Relaxed structures from a DFT study of the Σ57 (871)[-111] symmetric tilt grain boundary in fcc Al

They can include metastable forms and reference structures, such as a clean host or a free molecule. Learned potentials proposed many of the starting structures, and made any amorphous part.

The cleaved cell (Al150), relaxed in r2SCAN under constraints:
150
Lattice="6.9189 0 0 0 12.3124 0 0 0 41.5875" pbc="T T F"
Al 0.087 10.054 6.788
Al 2.336 8.474 6.989
Al 4.62 6.858 7.126
Al 6.907 5.231 7.285
Al 2.274 3.597 7.453
Al 4.546 1.954 7.634
Al 6.816 0.288 7.756
Al 2.313 11.024 8.048
Al 4.647 9.474 8.102
Al 0.006 7.79 8.359
Al 2.298 6.164 8.511
Al 4.59 4.539 8.658
Al 6.877 2.903 8.811
Al 2.227 1.275 8.984
Al 4.564 11.987 9.258
Al 6.908 10.364 9.532
Al 2.312 8.743 9.734
Al 4.61 7.155 9.869
Al 6.907 5.509 10.043
Al 2.284 3.884 10.207
Al 4.58 2.27 10.379
Al 6.89 0.644 10.572
Al 2.284 11.329 10.826
Al 4.606 9.717 10.99
Al 0.002 8.099 11.179
Al 2.306 6.474 11.351
Al 4.608 4.864 11.505
Al 6.909 3.234 11.673
Al 2.293 1.606 11.85
Al 4.598 12.296 12.082
Al 6.901 10.679 12.358
Al 2.302 9.071 12.571
Al 4.615 7.463 12.732
Al 6.917 5.847 12.888
Al 2.305 4.213 13.043
Al 4.613 2.588 13.197
Al 0 0.956 13.4
Al 2.293 11.657 13.683
Al 4.607 10.044 13.888
Al 6.917 8.432 14.087
Al 2.304 6.822 14.233
Al 4.616 5.204 14.372
Al 0.009 3.569 14.509
Al 2.316 1.928 14.696
Al 4.601 0.302 14.921
Al 6.904 10.999 15.238
Al 2.296 9.404 15.444
Al 4.607 7.79 15.599
Al 0 6.156 15.741
Al 2.318 4.537 15.86
Al 4.638 2.919 15.982
Al 0.027 1.299 16.169
Al 2.279 11.965 16.61
Al 4.584 10.345 16.814
Al 6.903 8.742 16.982
Al 2.307 7.13 17.106
Al 4.623 5.515 17.208
Al 0.025 3.888 17.321
Al 2.345 2.258 17.466
Al 4.628 0.626 17.65
Al 6.875 11.288 18.162
Al 2.281 9.692 18.344
Al 4.607 8.086 18.479
Al 0.012 6.478 18.584
Al 2.328 4.858 18.675
Al 4.653 3.237 18.757
Al 0.052 1.595 18.906
Al 2.222 12.21 19.529
Al 4.557 10.599 19.716
Al 6.907 9.022 19.877
Al 4.63 5.803 20.043
Al 2.314 7.427 19.982
Al 0.033 4.178 20.108
Al 2.372 2.546 20.191
Al 4.673 0.922 20.298
Al 6.783 11.474 21.196
Al 2.269 9.953 21.313
Al 4.612 8.328 21.403
Al 4.664 3.453 21.512
Al 2.332 5.084 21.485
Al 0.01 6.712 21.454
Al 0.115 1.808 21.569
Al 4.685 1.042 22.888
Al 2.386 2.664 22.888
Al 0.035 4.3 22.888
Al 4.626 5.928 22.888
Al 2.313 7.574 22.888
Al 6.915 9.195 22.888
Al 4.513 10.698 22.888
Al 2.028 12.275 22.888
Al 0.115 1.808 24.207
Al 4.664 3.453 24.265
Al 2.332 5.084 24.291
Al 0.01 6.712 24.322
Al 4.612 8.328 24.373
Al 2.269 9.953 24.464
Al 6.783 11.474 24.58
Al 4.673 0.922 25.478
Al 2.372 2.546 25.585
Al 0.033 4.178 25.668
Al 4.63 5.803 25.734
Al 2.314 7.427 25.794
Al 6.907 9.022 25.899
Al 4.557 10.599 26.061
Al 2.222 12.21 26.247
Al 0.052 1.595 26.871
Al 4.653 3.237 27.02
Al 2.328 4.858 27.102
Al 0.012 6.478 27.192
Al 4.607 8.086 27.298
Al 2.281 9.692 27.432
Al 6.875 11.288 27.614
Al 4.628 0.626 28.127
Al 2.345 2.258 28.31
Al 0.025 3.888 28.455
Al 4.623 5.515 28.569
Al 2.307 7.13 28.67
Al 6.903 8.742 28.794
Al 4.584 10.345 28.963
Al 2.279 11.965 29.166
Al 0.027 1.299 29.607
Al 4.638 2.919 29.795
Al 2.318 4.537 29.917
Al 0 6.156 30.035
Al 4.614 7.774 30.214
Al 2.305 9.398 30.368
Al 6.915 11.003 30.565
Al 4.606 0.306 30.841
Al 2.311 1.942 31.095
Al 6.911 3.578 31.255
Al 4.603 5.193 31.396
Al 2.298 6.81 31.528
Al 0.003 8.446 31.686
Al 4.624 10.035 31.832
Al 2.294 11.653 32.051
Al 6.887 0.974 32.393
Al 4.556 2.575 32.669
Al 2.291 4.209 32.804
Al 6.914 5.85 32.912
Al 4.617 7.467 33.05
Al 2.319 9.086 33.201
Al 0.04 10.75 33.465
Al 4.621 12.301 33.575
Al 2.215 1.579 33.889
Al 6.884 3.278 33.991
Al 4.601 4.924 34.15
Al 2.309 6.54 34.297
Al 0.015 8.152 34.444
Al 4.647 9.751 34.584
Al 2.391 11.328 34.799

The cleaved cell (Al150), relaxed in r2SCAN under constraints:
150
Lattice="6.9189 0 0 0 12.3124 0 0 0 41.5875" pbc="T T F"
Al 0.091 9.884 6.285
Al 2.267 11.006 7.413
Al 4.654 9.532 7.54
Al 0.117 7.703 7.744
Al 2.381 6.149 8.002
Al 4.632 4.572 8.15
Al 6.875 2.929 8.319
Al 2.197 1.254 8.437
Al 4.554 12.012 8.708
Al 6.897 10.396 8.925
Al 2.356 8.75 9.012
Al 4.678 7.188 9.125
Al 0.032 5.501 9.352
Al 2.299 3.864 9.511
Al 4.541 2.244 9.65
Al 6.848 0.644 9.929
Al 2.27 11.318 10.203
Al 4.601 9.715 10.391
Al 0.037 8.1 10.547
Al 2.345 6.482 10.738
Al 4.627 4.879 10.887
Al 6.902 3.238 11.067
Al 2.275 1.599 11.235
Al 4.583 12.296 11.488
Al 6.906 10.676 11.701
Al 2.315 9.057 11.877
Al 4.633 7.448 12.027
Al 0.022 5.838 12.198
Al 2.321 4.211 12.358
Al 4.61 2.587 12.509
Al 6.909 0.95 12.739
Al 2.283 11.641 13.035
Al 4.608 10.026 13.247
Al 0.004 8.425 13.424
Al 2.314 6.814 13.597
Al 4.627 5.202 13.734
Al 0.013 3.572 13.879
Al 2.321 1.932 14.046
Al 4.609 0.296 14.273
Al 6.905 10.997 14.588
Al 2.3 9.399 14.78
Al 4.617 7.785 14.928
Al 0 6.156 15.098
Al 2.318 4.537 15.217
Al 4.638 2.919 15.339
Al 0.027 1.299 15.526
Al 2.279 11.965 15.967
Al 4.584 10.345 16.171
Al 6.903 8.742 16.339
Al 2.307 7.13 16.463
Al 4.623 5.515 16.565
Al 0.025 3.888 16.678
Al 2.345 2.258 16.823
Al 4.628 0.626 17.007
Al 6.875 11.288 17.519
Al 2.281 9.692 17.701
Al 4.607 8.086 17.836
Al 0.012 6.478 17.941
Al 2.328 4.858 18.032
Al 4.653 3.237 18.114
Al 0.052 1.595 18.263
Al 2.222 12.21 18.886
Al 4.557 10.599 19.073
Al 6.907 9.022 19.234
Al 2.314 7.427 19.339
Al 4.63 5.803 19.4
Al 2.372 2.546 19.548
Al 0.033 4.178 19.465
Al 4.673 0.922 19.655
Al 6.783 11.474 20.553
Al 2.269 9.953 20.67
Al 2.332 5.084 20.842
Al 0.01 6.712 20.811
Al 4.612 8.328 20.76
Al 0.115 1.808 20.926
Al 4.664 3.453 20.869
Al 4.685 1.042 22.245
Al 2.386 2.664 22.245
Al 0.035 4.3 22.245
Al 4.626 5.928 22.245
Al 2.313 7.574 22.245
Al 6.915 9.195 22.245
Al 4.513 10.698 22.245
Al 2.028 12.275 22.245
Al 0.115 1.808 23.564
Al 4.664 3.453 23.622
Al 2.332 5.084 23.648
Al 0.01 6.712 23.679
Al 4.612 8.328 23.73
Al 2.269 9.953 23.821
Al 6.783 11.474 23.937
Al 4.673 0.922 24.835
Al 2.372 2.546 24.942
Al 0.033 4.178 25.025
Al 4.63 5.803 25.091
Al 2.314 7.427 25.151
Al 6.907 9.022 25.256
Al 4.557 10.599 25.417
Al 2.222 12.21 25.604
Al 0.052 1.595 26.228
Al 4.653 3.237 26.377
Al 2.328 4.858 26.459
Al 0.012 6.478 26.549
Al 4.607 8.086 26.655
Al 2.281 9.692 26.789
Al 6.875 11.288 26.971
Al 4.628 0.626 27.484
Al 2.345 2.258 27.667
Al 0.025 3.888 27.812
Al 4.623 5.515 27.925
Al 2.307 7.13 28.027
Al 6.903 8.742 28.151
Al 4.584 10.345 28.32
Al 2.279 11.965 28.523
Al 0.027 1.299 28.964
Al 4.638 2.919 29.152
Al 2.318 4.537 29.273
Al 0 6.156 29.392
Al 4.614 7.784 29.523
Al 2.291 9.4 29.693
Al 6.904 10.993 29.928
Al 4.595 0.293 30.263
Al 2.316 1.92 30.477
Al 0.01 3.566 30.659
Al 4.623 5.182 30.796
Al 2.313 6.812 30.925
Al 6.918 8.428 31.077
Al 4.595 10.035 31.235
Al 2.275 11.652 31.478
Al 6.895 0.961 31.74
Al 4.599 2.579 31.948
Al 2.302 4.209 32.096
Al 0.008 5.87 32.257
Al 4.626 7.459 32.362
Al 2.301 9.073 32.545
Al 6.873 10.694 32.797
Al 4.532 12.291 33.111
Al 2.271 1.599 33.319
Al 6.906 3.241 33.487
Al 4.619 4.87 33.624
Al 2.323 6.502 33.748
Al 0.043 8.189 33.978
Al 4.623 9.741 34.031
Al 2.207 11.305 34.319
Al 6.853 0.634 34.473
Al 4.578 2.288 34.685
Al 2.298 3.943 34.84
Al 0.013 5.578 34.995
Al 4.656 7.203 35.109
Al 2.399 8.776 35.303
